Relaxed structures: P-62m Pd2Si(10-10) on Pmc21 AlGaN2(010) [wurtzite (10-10)]

3 cells of Pd2Si(10-10) on 4 of AlGaN2(010), with [1-210] along [100]; the film is strained by −2.8% and −2.9% in the plane and +4.0% along its normal. The learned potential PET-MAD placed the film on the substrate, for up to three pairs of terminations. DFT then relaxed up to 6 Å on each side of the interface, with the rest of the substrate held and the rest of the film rigid, and the same atoms of each slab alone.

The interface (32 Al, 32 Ga, 64 N, 54 Pd and 27 Si atoms), relaxed in r2SCAN+rVV10:
209
Lattice="6.2829 0 0 0 10.1755 0 0 0 51.2" pbc="T T F"
N 0 1.965 6.836
N 3.142 1.965 6.836
N 0 7.053 6.836
N 3.142 7.053 6.836
Ga 0 0.17 7.049
Ga 3.141 0.17 7.049
Ga 0 5.258 7.049
Ga 3.141 5.258 7.049
Al 1.572 2.531 7.598
Al 4.713 2.531 7.598
Al 1.572 7.619 7.598
Al 4.713 7.619 7.598
N 1.571 4.422 7.705
N 4.713 4.422 7.705
N 1.571 9.51 7.705
N 4.713 9.51 7.705
N 1.57 1.895 9.44
N 4.712 1.895 9.44
N 1.57 6.983 9.44
N 4.712 6.983 9.44
Al 1.571 0.012 9.524
Al 4.712 0.012 9.524
Al 1.571 5.1 9.524
Al 4.712 5.1 9.524
N 0 4.499 10.349
N 3.141 4.499 10.349
N 0 9.587 10.349
N 3.141 9.587 10.349
Ga -0.001 2.53 10.367
Ga 3.141 2.53 10.367
Ga -0.001 7.618 10.367
Ga 3.141 7.618 10.367
Ga 0 0.002 12.207
Ga 3.142 0.002 12.207
N 0 1.963 12.236
N 3.142 1.963 12.236
Ga 0 5.09 12.207
Ga 3.142 5.09 12.207
N 0 7.051 12.236
N 3.142 7.051 12.236
Al 1.571 2.544 13.108
Al 4.712 2.544 13.108
N 1.571 4.433 13.146
N 4.712 4.433 13.146
Al 1.571 7.632 13.108
Al 4.712 7.632 13.108
N 1.571 9.52 13.146
N 4.712 9.52 13.146
Al 1.571 0 14.911
Al 4.712 0 14.911
N 1.571 1.889 14.873
N 4.712 1.889 14.873
Al 1.571 5.088 14.911
Al 4.712 5.088 14.911
N 1.571 6.976 14.873
N 4.712 6.976 14.873
Ga 0 2.546 15.812
Ga 3.142 2.546 15.812
N 0 4.507 15.783
N 3.142 4.507 15.783
Ga 0 7.634 15.812
Ga 3.142 7.634 15.812
N 0 9.595 15.783
N 3.142 9.595 15.783
Ga 0 0.002 17.642
Ga 3.142 0.002 17.642
Ga 0 5.09 17.642
Ga 3.142 5.09 17.642
N 0 1.963 17.671
N 3.142 1.963 17.671
N 0 7.051 17.671
N 3.142 7.051 17.671
Al 1.571 2.544 18.543
Al 4.712 2.544 18.543
Al 1.571 7.632 18.543
Al 4.712 7.632 18.543
N 1.571 4.433 18.581
N 4.712 4.433 18.581
N 1.571 9.52 18.581
N 4.712 9.52 18.581
Al 1.571 0 20.346
Al 4.712 0 20.346
N 1.571 1.889 20.308
N 4.712 1.889 20.308
Al 1.571 5.088 20.346
Al 4.712 5.088 20.346
N 1.571 6.976 20.308
N 4.712 6.976 20.308
Ga 0 2.546 21.247
Ga 3.142 2.546 21.247
N 0 4.507 21.218
N 3.142 4.507 21.218
Ga 0 7.634 21.247
Ga 3.142 7.634 21.247
N 0 9.595 21.218
N 3.142 9.595 21.218
Ga 0.006 0.004 23.068
N 0.009 1.964 23.087
N 3.152 1.959 23.092
Ga 0.009 5.096 23.072
Ga 3.142 5.092 23.081
N 6.277 7.048 23.102
N 3.133 7.051 23.105
Ga 3.137 10.17 23.087
Al 1.581 2.565 23.933
Al 4.723 2.557 23.947
N 4.729 4.443 24.001
N 1.567 4.452 24.034
Al 1.559 7.623 23.977
Al 4.706 7.629 23.966
N 1.553 9.509 24.025
N 4.73 9.514 24.007
N 1.581 1.851 25.656
N 4.746 1.861 25.69
N 4.686 6.977 25.745
Al 1.607 5.078 25.845
Al 4.692 5.076 25.783
N 1.546 6.982 25.761
Al 1.575 10.166 25.8
Al 4.71 10.165 25.771
Ga 0.036 2.449 26.61
Ga 3.132 2.451 26.635
N 3.172 4.396 26.566
N 3.148 9.629 26.59
N 6.271 4.471 26.678
Ga 6.249 7.613 26.724
Ga 3.091 7.723 26.684
N 6.274 9.634 26.786
Si 6.099 0.119 28.486
Pd 3.632 0.524 28.494
Si 6.155 4.269 28.455
Pd 3.782 3.772 28.631
Pd 4.117 6.653 28.632
Pd 1.077 2.16 28.854
Si 0.121 7.107 29.08
Pd 2.147 8.498 29.242
Pd 1.768 5.381 29.332
Pd 5.047 8.806 30.299
Pd 4.997 1.961 30.426
Pd 5.193 5.233 30.6
Si 3.265 0.325 30.807
Si 3.316 7.015 30.848
Pd 0.939 0.211 30.947
Si 3.314 3.603 30.913
Pd 1.01 3.583 31.242
Pd 0.955 7.091 31.32
Pd 4.833 0.252 32.723
Si 0.222 1.893 32.681
Pd 2.62 1.862 32.682
Pd 2.67 5.339 32.746
Pd 4.811 7.088 32.745
Pd 2.649 8.8 32.711
Pd 4.819 3.577 32.804
Si 0.193 5.315 32.785
Si 0.219 8.794 32.766
Pd 1.035 0.248 34.308
Pd 1.035 3.64 34.308
Pd 1.035 7.032 34.308
Si 3.368 0.25 34.69
Si 3.368 3.642 34.69
Si 3.368 7.034 34.69
Pd 5.203 1.946 35.016
Pd 5.203 5.338 35.016
Pd 5.203 8.73 35.016
Pd 2.059 1.946 36.297
Pd 2.059 5.338 36.297
Pd 2.059 8.73 36.297
Si 0.226 0.249 36.623
Si 0.226 3.641 36.623
Si 0.226 7.032 36.623
Pd 4.175 0.249 37.001
Pd 4.175 3.641 37.001
Pd 4.175 7.033 37.001
Pd 1.692 0.243 38.567
Si 3.369 1.943 38.567
Pd 5.807 1.935 38.565
Pd 1.692 3.635 38.567
Si 3.369 5.335 38.567
Pd 5.807 5.327 38.565
Pd 1.692 7.027 38.567
Si 3.369 8.727 38.567
Pd 5.807 8.718 38.565
Pd 4.17 0.245 40.136
Pd 4.17 3.636 40.136
Pd 4.17 7.028 40.136
Si 0.224 0.248 40.487
Si 0.224 3.64 40.487
Si 0.224 7.032 40.487
Pd 2.042 1.941 40.798
Pd 2.042 5.333 40.798
Pd 2.042 8.724 40.798
Pd 5.226 1.94 42.099
Pd 5.226 5.331 42.099
Pd 5.226 8.723 42.099
Si 3.429 0.246 42.464
Si 3.429 3.638 42.464
Si 3.429 7.03 42.464
Pd 1.06 0.245 42.779
Pd 1.06 3.636 42.779
Pd 1.06 7.028 42.779
Pd 2.792 1.941 44.086
Pd 2.792 5.333 44.086
Pd 2.792 8.725 44.086
Si 0.361 1.94 44.338
Si 0.361 5.332 44.338
Si 0.361 8.723 44.338
Pd 5.009 0.244 44.416
Pd 5.009 3.636 44.416
Pd 5.009 7.028 44.416

The strained slab of P-62m Pd2Si(10-10) alone (54 Pd and 27 Si atoms), relaxed in r2SCAN+rVV10:
81
Lattice="6.2829 0 0 0 10.1755 0 0 0 30.24" pbc="T T F"
Pd 4.109 0.276 7.197
Pd 4.105 3.65 7.198
Pd 4.114 7.046 7.196
Si 0.155 0.252 7.601
Si 0.153 3.664 7.601
Si 0.158 7.055 7.601
Pd 1.864 1.958 7.8
Pd 1.877 5.358 7.801
Pd 1.886 8.742 7.801
Pd 5.23 1.962 9.128
Pd 5.221 5.351 9.129
Pd 5.213 8.747 9.132
Si 3.358 0.276 9.397
Si 3.359 3.657 9.398
Si 3.356 7.048 9.397
Pd 1.053 0.26 9.895
Pd 1.054 3.66 9.895
Pd 1.05 7.051 9.896
Pd 4.808 0.267 11.377
Si 0.207 1.961 11.395
Pd 2.664 1.96 11.425
Pd 4.807 3.657 11.377
Si 0.206 5.353 11.398
Pd 2.665 5.354 11.428
Pd 4.808 7.048 11.377
Si 0.204 8.745 11.399
Pd 2.666 8.744 11.432
Pd 1.01 0.265 12.94
Pd 1.01 3.657 12.94
Pd 1.01 7.048 12.94
Si 3.343 0.266 13.321
Si 3.343 3.658 13.321
Si 3.343 7.05 13.321
Pd 5.178 1.962 13.648
Pd 5.178 5.354 13.648
Pd 5.178 8.746 13.648
Pd 2.034 1.962 14.928
Pd 2.034 5.354 14.928
Pd 2.034 8.746 14.928
Si 0.201 0.265 15.255
Si 0.201 3.657 15.255
Si 0.201 7.049 15.255
Pd 4.15 0.265 15.632
Pd 4.15 3.657 15.632
Pd 4.15 7.049 15.632
Pd 1.667 0.26 17.199
Si 3.344 1.959 17.198
Pd 5.782 1.951 17.197
Pd 1.667 3.651 17.199
Pd 5.782 5.343 17.197
Si 3.344 5.351 17.198
Pd 1.667 7.043 17.199
Si 3.344 8.743 17.198
Pd 5.782 8.735 17.197
Pd 4.145 0.261 18.768
Pd 4.145 3.653 18.768
Pd 4.145 7.044 18.768
Si 0.199 0.264 19.118
Si 0.199 3.656 19.118
Si 0.199 7.048 19.118
Pd 2.017 1.957 19.43
Pd 2.017 5.349 19.43
Pd 2.017 8.741 19.43
Pd 5.202 1.956 20.73
Pd 5.202 5.348 20.73
Pd 5.202 8.739 20.73
Si 3.404 0.263 21.095
Si 3.404 3.654 21.095
Si 3.404 7.046 21.095
Pd 1.035 0.261 21.41
Pd 1.035 3.652 21.41
Pd 1.035 7.044 21.41
Pd 2.767 1.957 22.717
Pd 2.767 5.349 22.717
Pd 2.767 8.741 22.717
Pd 4.984 0.26 23.047
Si 0.336 1.956 22.97
Pd 4.984 3.652 23.047
Si 0.336 5.348 22.97
Pd 4.984 7.044 23.047
Si 0.336 8.74 22.97

The interface (32 Al, 32 Ga, 64 N, 54 Pd and 27 Si atoms), relaxed in r2SCAN+rVV10:
209
Lattice="6.2829 0 0 0 10.1755 0 0 0 51.2" pbc="T T F"
N 0 1.965 6.784
N 3.142 1.965 6.784
N 0 7.053 6.784
N 3.142 7.053 6.784
Ga 0 0.17 6.997
Ga 3.141 0.17 6.997
Ga 0 5.258 6.997
Ga 3.141 5.258 6.997
Al 1.572 2.531 7.546
Al 4.713 2.531 7.546
Al 1.572 7.619 7.546
Al 4.713 7.619 7.546
N 1.571 4.422 7.653
N 4.713 4.422 7.653
N 1.571 9.51 7.653
N 4.713 9.51 7.653
N 1.57 1.895 9.388
N 4.712 1.895 9.388
N 1.57 6.983 9.388
N 4.712 6.983 9.388
Al 1.571 0.012 9.472
Al 4.712 0.012 9.472
Al 1.571 5.1 9.472
Al 4.712 5.1 9.472
Ga -0.001 2.53 10.316
Ga 3.141 2.53 10.316
N 0 4.499 10.297
N 3.141 4.499 10.297
Ga -0.001 7.618 10.316
Ga 3.141 7.618 10.316
N 0 9.587 10.297
N 3.141 9.587 10.297
Ga 0 0.002 12.155
Ga 3.142 0.002 12.155
N 0 1.963 12.184
N 3.142 1.963 12.184
Ga 0 5.09 12.155
Ga 3.142 5.09 12.155
N 0 7.051 12.184
N 3.142 7.051 12.184
Al 1.571 2.544 13.056
Al 4.712 2.544 13.056
N 1.571 4.433 13.094
N 4.712 4.433 13.094
Al 1.571 7.632 13.056
Al 4.712 7.632 13.056
N 1.571 9.52 13.094
N 4.712 9.52 13.094
N 1.571 1.889 14.822
N 4.712 1.889 14.822
N 1.571 6.976 14.822
N 4.712 6.976 14.822
Al 1.571 0 14.859
Al 4.712 0 14.859
Al 1.571 5.088 14.859
Al 4.712 5.088 14.859
N 0 4.507 15.731
N 3.142 4.507 15.731
N 0 9.595 15.731
N 3.142 9.595 15.731
Ga 0 2.546 15.76
Ga 3.142 2.546 15.76
Ga 0 7.634 15.76
Ga 3.142 7.634 15.76
Ga 0 0.002 17.59
Ga 3.142 0.002 17.59
N 0 1.963 17.619
N 3.142 1.963 17.619
Ga 0 5.09 17.59
Ga 3.142 5.09 17.59
N 0 7.051 17.619
N 3.142 7.051 17.619
Al 1.571 2.544 18.491
Al 4.712 2.544 18.491
N 1.571 4.433 18.529
N 4.712 4.433 18.529
Al 1.571 7.632 18.491
Al 4.712 7.632 18.491
N 1.571 9.52 18.529
N 4.712 9.52 18.529
Al 1.571 0 20.294
Al 4.712 0 20.294
N 1.571 1.889 20.257
N 4.712 1.889 20.257
Al 1.571 5.088 20.294
Al 4.712 5.088 20.294
N 1.571 6.976 20.257
N 4.712 6.976 20.257
Ga 0 2.546 21.195
Ga 3.142 2.546 21.195
N 0 4.507 21.166
N 3.142 4.507 21.166
Ga 0 7.634 21.195
Ga 3.142 7.634 21.195
N 0 9.595 21.166
N 3.142 9.595 21.166
Ga 6.275 0.006 23.02
N 3.166 1.958 23.038
Ga 3.16 5.085 23.036
Ga 6.279 5.088 23.026
N 3.155 7.043 23.047
N 6.28 7.044 23.043
Ga 3.15 10.173 23.021
N 6.282 1.963 23.053
Al 1.593 2.549 23.882
Al 4.715 2.544 23.947
N 1.57 4.431 23.944
Al 1.576 7.625 23.896
Al 4.718 7.631 23.927
N 1.562 9.508 23.916
N 4.73 4.432 23.999
N 4.718 9.525 23.977
N 1.643 1.855 25.602
N 1.567 6.954 25.644
N 4.707 1.884 25.739
Al 1.595 5.07 25.718
N 4.746 6.947 25.695
Al 1.615 10.155 25.674
Al 4.715 5.061 25.804
Al 4.659 10.165 25.769
N 3.111 9.486 26.512
Ga 0.079 2.412 26.581
N 3.13 4.512 26.595
Ga 0.018 7.622 26.618
Ga 3.151 7.564 26.631
N 0.008 9.64 26.6
Ga 3.129 2.565 26.737
N 0.036 4.429 26.658
Si 0.228 0.103 28.266
Si 0.38 4.224 28.416
Pd 2.379 5.626 28.493
Pd 2.311 9.084 28.588
Pd 1.517 2.1 28.696
Si 0.563 7.272 28.934
Pd 4.339 0.759 29.053
Pd 4.369 3.668 29.09
Pd 4.451 7.338 29.077
Pd 6.109 5.504 30.413
Pd 6.131 9.129 30.381
Si 3.717 5.58 30.605
Si 3.739 9.044 30.638
Si 3.692 2.212 30.839
Pd 2.03 3.913 30.762
Pd 2.034 7.309 30.788
Pd 2.048 0.502 30.873
Pd 6.14 2.214 30.968
Pd 4.618 7.3 32.163
Pd 4.532 0.444 32.29
Pd 4.522 3.999 32.273
Si 0.561 0.514 32.706
Si 0.569 3.929 32.676
Si 0.595 7.303 32.709
Pd 2.451 5.64 33.013
Pd 2.48 2.233 33.051
Pd 2.481 8.941 33.052
Pd 5.525 2.214 34.268
Pd 5.525 5.606 34.268
Pd 5.525 8.998 34.268
Si 3.692 0.517 34.595
Si 3.692 3.909 34.595
Si 3.692 7.301 34.595
Pd 1.358 0.517 34.972
Pd 1.358 3.909 34.972
Pd 1.358 7.301 34.972
Pd 5.158 0.511 36.539
Si 0.552 2.211 36.538
Pd 2.99 2.203 36.537
Pd 5.158 3.903 36.539
Si 0.552 5.603 36.538
Pd 2.99 5.595 36.537
Pd 5.158 7.295 36.539
Si 0.552 8.995 36.538
Pd 2.99 8.986 36.537
Pd 1.359 0.516 38.102
Pd 1.359 3.908 38.102
Pd 1.359 7.3 38.102
Si 3.692 0.518 38.483
Si 3.692 3.91 38.483
Si 3.692 7.302 38.483
Pd 5.528 2.214 38.81
Pd 5.528 5.606 38.81
Pd 5.528 8.998 38.81
Pd 2.434 2.212 40.031
Pd 2.434 5.604 40.031
Pd 2.434 8.996 40.031
Si 0.545 0.521 40.375
Si 0.545 3.913 40.375
Si 0.545 7.305 40.375
Pd 4.52 0.518 40.805
Pd 4.52 3.909 40.805
Pd 4.52 7.301 40.805
Pd 2.019 0.517 42.24
Pd 2.019 3.909 42.24
Pd 2.019 7.301 42.24
Si 3.691 2.213 42.415
Pd 6.093 2.213 42.443
Si 3.691 5.605 42.415
Pd 6.093 5.605 42.443
Si 3.691 8.997 42.415
Pd 6.093 8.996 42.443
Pd 4.402 0.518 43.987
Pd 4.402 3.909 43.987
Pd 4.402 7.301 43.987
Si 0.476 0.517 44.187
Si 0.476 3.909 44.187
Si 0.476 7.301 44.187
Pd 2.099 2.212 44.463
Pd 2.099 5.604 44.463
Pd 2.099 8.996 44.463

The strained slab of P-62m Pd2Si(10-10) alone (54 Pd and 27 Si atoms), relaxed in r2SCAN+rVV10:
81
Lattice="6.2829 0 0 0 10.1755 0 0 0 30.24" pbc="T T F"
Pd 2.121 2.196 7.226
Pd 2.121 5.588 7.226
Pd 2.121 8.98 7.226
Si 0.501 0.5 7.447
Si 0.501 3.892 7.447
Si 0.501 7.284 7.447
Pd 4.441 0.5 7.673
Pd 4.441 3.892 7.673
Pd 4.441 7.284 7.673
Si 3.733 2.196 9.235
Pd 6.156 2.196 9.18
Si 3.733 5.588 9.235
Pd 6.156 5.588 9.18
Si 3.733 8.98 9.235
Pd 6.156 8.98 9.18
Pd 2.056 0.5 9.439
Pd 2.056 3.892 9.439
Pd 2.056 7.284 9.439
Pd 4.604 0.501 10.82
Pd 4.604 3.892 10.82
Pd 4.604 7.284 10.82
Si 0.614 0.5 11.308
Si 0.614 3.892 11.308
Si 0.614 7.284 11.308
Pd 2.549 2.196 11.641
Pd 2.549 5.588 11.641
Pd 2.549 8.98 11.641
Pd 5.589 2.197 12.85
Pd 5.589 5.589 12.85
Pd 5.589 8.981 12.85
Si 3.756 0.5 13.177
Si 3.756 3.892 13.177
Si 3.756 7.283 13.177
Pd 1.422 0.5 13.554
Pd 1.422 3.892 13.554
Pd 1.422 7.284 13.554
Pd 5.222 0.494 15.121
Si 0.616 2.194 15.12
Pd 3.054 2.186 15.119
Pd 5.222 3.886 15.121
Si 0.616 5.586 15.12
Pd 3.054 5.577 15.119
Pd 5.222 7.278 15.121
Si 0.616 8.978 15.12
Pd 3.054 8.969 15.119
Pd 1.423 0.499 16.684
Pd 1.423 3.891 16.684
Pd 1.423 7.283 16.684
Si 3.756 0.501 17.065
Si 3.756 3.893 17.065
Si 3.756 7.285 17.065
Pd 5.591 2.197 17.392
Pd 5.591 5.589 17.392
Pd 5.591 8.981 17.392
Pd 2.498 2.195 18.613
Pd 2.498 5.587 18.613
Pd 2.498 8.979 18.613
Si 0.609 0.504 18.957
Si 0.609 3.896 18.957
Si 0.609 7.287 18.957
Pd 4.584 0.5 19.387
Pd 4.584 3.892 19.387
Pd 4.584 7.284 19.387
Pd 2.083 0.5 20.822
Pd 2.083 3.892 20.822
Pd 2.083 7.284 20.822
Si 3.755 2.196 20.997
Pd 6.157 2.196 21.025
Si 3.755 5.588 20.997
Pd 6.157 5.588 21.025
Si 3.755 8.98 20.997
Pd 6.157 8.979 21.025
Pd 4.466 0.501 22.569
Pd 4.466 3.892 22.569
Pd 4.466 7.284 22.569
Si 0.54 0.5 22.769
Si 0.54 3.892 22.769
Si 0.54 7.284 22.769
Pd 2.163 2.195 23.045
Pd 2.163 5.587 23.045
Pd 2.163 8.979 23.045

The interface (32 Al, 32 Ga, 64 N, 54 Pd and 27 Si atoms), relaxed in r2SCAN+rVV10:
209
Lattice="6.2829 0 0 0 10.1755 0 0 0 51.2" pbc="T T F"
N 0 1.965 6.743
N 3.142 1.965 6.743
N 0 7.053 6.743
N 3.142 7.053 6.743
Ga 0 0.17 6.957
Ga 3.141 0.17 6.957
Ga 0 5.258 6.957
Ga 3.141 5.258 6.957
Al 1.572 2.531 7.506
Al 4.713 2.531 7.506
Al 1.572 7.619 7.506
Al 4.713 7.619 7.506
N 1.571 4.422 7.612
N 4.713 4.422 7.612
N 1.571 9.51 7.612
N 4.713 9.51 7.612
N 1.57 1.895 9.347
N 4.712 1.895 9.347
N 1.57 6.983 9.347
N 4.712 6.983 9.347
Al 1.571 0.012 9.431
Al 4.712 0.012 9.431
Al 1.571 5.1 9.431
Al 4.712 5.1 9.431
Ga -0.001 2.53 10.275
Ga 3.141 2.53 10.275
N 0 4.499 10.257
N 3.141 4.499 10.257
Ga -0.001 7.618 10.275
Ga 3.141 7.618 10.275
N 0 9.587 10.257
N 3.141 9.587 10.257
Ga 0 0.002 12.115
Ga 3.142 0.002 12.115
N 0 1.963 12.144
N 3.142 1.963 12.144
Ga 0 5.09 12.115
Ga 3.142 5.09 12.115
N 0 7.051 12.144
N 3.142 7.051 12.144
Al 1.571 2.544 13.016
Al 4.712 2.544 13.016
Al 1.571 7.632 13.016
Al 4.712 7.632 13.016
N 1.571 4.433 13.053
N 4.712 4.433 13.053
N 1.571 9.52 13.053
N 4.712 9.52 13.053
Al 1.571 0 14.818
Al 4.712 0 14.818
N 1.571 1.889 14.781
N 4.712 1.889 14.781
Al 1.571 5.088 14.818
Al 4.712 5.088 14.818
N 1.571 6.976 14.781
N 4.712 6.976 14.781
Ga 0 2.546 15.719
Ga 3.142 2.546 15.719
N 0 4.507 15.69
N 3.142 4.507 15.69
Ga 0 7.634 15.719
Ga 3.142 7.634 15.719
N 0 9.595 15.69
N 3.142 9.595 15.69
Ga 0 0.002 17.55
Ga 3.142 0.002 17.55
Ga 0 5.09 17.55
Ga 3.142 5.09 17.55
N 0 1.963 17.579
N 3.142 1.963 17.579
N 0 7.051 17.579
N 3.142 7.051 17.579
Al 1.571 2.544 18.451
Al 4.712 2.544 18.451
N 1.571 4.433 18.488
N 4.712 4.433 18.488
Al 1.571 7.632 18.451
Al 4.712 7.632 18.451
N 1.571 9.52 18.488
N 4.712 9.52 18.488
N 1.571 1.889 20.216
N 4.712 1.889 20.216
N 1.571 6.976 20.216
N 4.712 6.976 20.216
Al 1.571 0 20.253
Al 4.712 0 20.253
Al 1.571 5.088 20.253
Al 4.712 5.088 20.253
N 0 4.507 21.125
N 3.142 4.507 21.125
N 0 9.595 21.125
N 3.142 9.595 21.125
Ga 0 2.546 21.154
Ga 3.142 2.546 21.154
Ga 0 7.634 21.154
Ga 3.142 7.634 21.154
N 0.001 1.96 22.997
N 3.131 1.957 22.984
Ga 0.009 5.097 22.986
Ga 3.148 5.09 22.993
N 0.011 7.048 23.025
N 3.15 7.042 23.017
Ga 0.003 10.171 22.98
Ga 3.149 10.167 22.978
Al 4.698 2.562 23.818
Al 1.574 2.56 23.851
N 1.57 4.447 23.936
N 4.731 4.446 23.939
Al 1.589 7.616 23.903
Al 4.715 7.612 23.898
N 1.574 9.504 23.903
N 4.722 9.497 23.909
N 4.661 1.841 25.522
N 1.574 1.862 25.592
Al 1.627 5.069 25.74
Al 4.71 5.058 25.747
N 1.606 6.968 25.703
N 4.721 6.968 25.693
Al 1.63 10.158 25.656
Al 4.677 10.154 25.67
Ga 6.231 2.405 26.434
N 3.163 4.42 26.528
N 3.147 9.589 26.546
Ga 3.15 2.49 26.572
N 0.049 4.414 26.615
Ga 0.021 7.631 26.602
N 0.024 9.658 26.561
Ga 3.161 7.652 26.737
Si 0.196 0.3 28.171
Si 0.137 4.061 28.377
Pd 2.598 0.644 28.506
Pd 4.988 2.107 28.629
Pd 2.659 3.837 28.727
Pd 4.688 5.765 28.731
Pd 4.668 8.95 28.805
Si 0.197 7.327 29.015
Pd 2.565 7.333 29.301
Pd 0.933 2.219 30.174
Pd 0.849 5.394 30.197
Pd 0.861 9.295 30.158
Si 3.224 2.154 30.479
Si 3.2 5.428 30.634
Si 3.178 9.256 30.655
Pd 4.997 3.857 30.906
Pd 5.041 0.577 31.006
Pd 5.243 7.328 31.117
Pd 1.752 7.328 32.155
Pd 1.825 0.571 32.282
Pd 1.812 3.898 32.281
Si 0.012 2.246 32.497
Si 6.271 5.538 32.569
Si 6.279 9.092 32.575
Pd 3.958 2.243 32.929
Pd 3.924 5.63 32.913
Pd 3.919 8.999 32.93
Si 3.136 0.539 34.49
Pd 5.574 0.531 34.489
Pd 1.459 2.232 34.49
Si 3.136 3.931 34.49
Pd 5.574 3.923 34.489
Pd 1.459 5.624 34.49
Si 3.136 7.323 34.49
Pd 5.574 7.315 34.489
Pd 1.459 9.015 34.49
Pd 3.943 2.237 36.054
Pd 3.943 5.629 36.054
Pd 3.943 9.021 36.054
Si 6.276 2.239 36.435
Si 6.276 5.63 36.435
Si 6.276 9.022 36.435
Pd 1.829 0.542 36.762
Pd 1.829 3.934 36.762
Pd 1.829 7.326 36.762
Pd 4.968 0.543 38.042
Pd 4.968 3.934 38.042
Pd 4.968 7.326 38.042
Si 3.135 2.237 38.369
Si 3.135 5.629 38.369
Si 3.135 9.021 38.369
Pd 0.801 2.237 38.747
Pd 0.801 5.629 38.747
Pd 0.801 9.021 38.747
Pd 2.456 0.542 40.26
Si 6.275 0.543 40.274
Pd 4.6 2.239 40.322
Pd 2.456 3.933 40.26
Si 6.275 3.935 40.274
Pd 4.6 5.631 40.322
Pd 2.456 7.325 40.26
Si 6.275 7.327 40.274
Pd 4.6 9.023 40.322
Pd 0.84 2.238 41.792
Pd 0.84 5.63 41.792
Pd 0.84 9.022 41.792
Si 3.151 2.246 42.287
Si 3.151 5.638 42.287
Si 3.151 9.03 42.287
Pd 5.022 0.544 42.558
Pd 5.022 3.936 42.558
Pd 5.022 7.327 42.558
Pd 1.67 0.538 43.847
Pd 1.67 3.93 43.847
Pd 1.67 7.322 43.847
Si 6.207 2.239 44.066
Si 6.207 5.631 44.066
Si 6.207 9.022 44.066
Pd 3.881 2.236 44.497
Pd 3.881 5.628 44.497
Pd 3.881 9.02 44.497

The strained slab of P-62m Pd2Si(10-10) alone (54 Pd and 27 Si atoms), relaxed in r2SCAN+rVV10:
81
Lattice="6.2829 0 0 0 10.1755 0 0 0 30.24" pbc="T T F"
Si 0.17 0.518 7.246
Pd 4.807 2.213 7.164
Si 0.17 3.91 7.248
Pd 4.807 5.606 7.164
Si 0.17 7.303 7.247
Pd 4.807 8.998 7.164
Pd 2.582 0.518 7.561
Pd 2.583 3.91 7.564
Pd 2.582 7.303 7.562
Pd 0.84 2.213 8.821
Pd 0.84 5.606 8.82
Pd 0.84 8.998 8.821
Si 3.24 2.213 9.154
Si 3.24 5.607 9.154
Si 3.24 8.998 9.155
Pd 5.037 0.518 9.49
Pd 5.038 3.91 9.489
Pd 5.038 7.302 9.49
Pd 1.851 0.518 10.795
Pd 1.849 3.91 10.795
Pd 1.849 7.302 10.795
Si 0.028 2.214 11.126
Si 0.028 5.606 11.125
Si 0.028 8.998 11.126
Pd 3.979 2.215 11.478
Pd 3.979 5.606 11.478
Pd 3.979 8.998 11.478
Si 3.178 0.521 13.04
Pd 5.616 0.513 13.038
Pd 1.502 2.214 13.04
Si 3.178 3.913 13.04
Pd 5.616 3.905 13.038
Pd 1.502 5.606 13.04
Si 3.178 7.305 13.04
Pd 5.616 7.297 13.038
Pd 1.502 8.997 13.04
Pd 3.986 2.219 14.604
Pd 3.986 5.611 14.604
Pd 3.986 9.002 14.604
Si 0.036 2.22 14.985
Si 0.036 5.612 14.985
Si 0.036 9.004 14.985
Pd 1.871 0.524 15.312
Pd 1.871 3.916 15.312
Pd 1.871 7.308 15.312
Pd 5.01 0.524 16.592
Pd 5.01 3.916 16.592
Pd 5.01 7.308 16.592
Si 3.177 2.219 16.919
Si 3.177 5.611 16.919
Si 3.177 9.003 16.919
Pd 0.843 2.219 17.296
Pd 0.843 5.611 17.296
Pd 0.843 9.003 17.296
Si 0.034 0.525 18.824
Pd 2.498 0.524 18.81
Si 0.034 3.917 18.824
Pd 2.498 3.915 18.81
Si 0.034 7.308 18.824
Pd 2.498 7.307 18.81
Pd 4.642 2.221 18.872
Pd 4.642 5.613 18.872
Pd 4.642 9.005 18.872
Pd 0.882 2.22 20.342
Pd 0.882 5.612 20.342
Pd 0.882 9.004 20.342
Si 3.193 2.228 20.837
Si 3.193 5.62 20.837
Si 3.193 9.011 20.837
Pd 5.064 0.525 21.108
Pd 5.064 3.917 21.108
Pd 5.064 7.309 21.108
Pd 1.712 0.52 22.397
Pd 1.712 3.912 22.397
Pd 1.712 7.304 22.397
Si 6.249 2.221 22.616
Si 6.249 5.612 22.616
Si 6.249 9.004 22.616
Pd 3.923 2.218 23.047
Pd 3.923 5.61 23.047
Pd 3.923 9.001 23.047
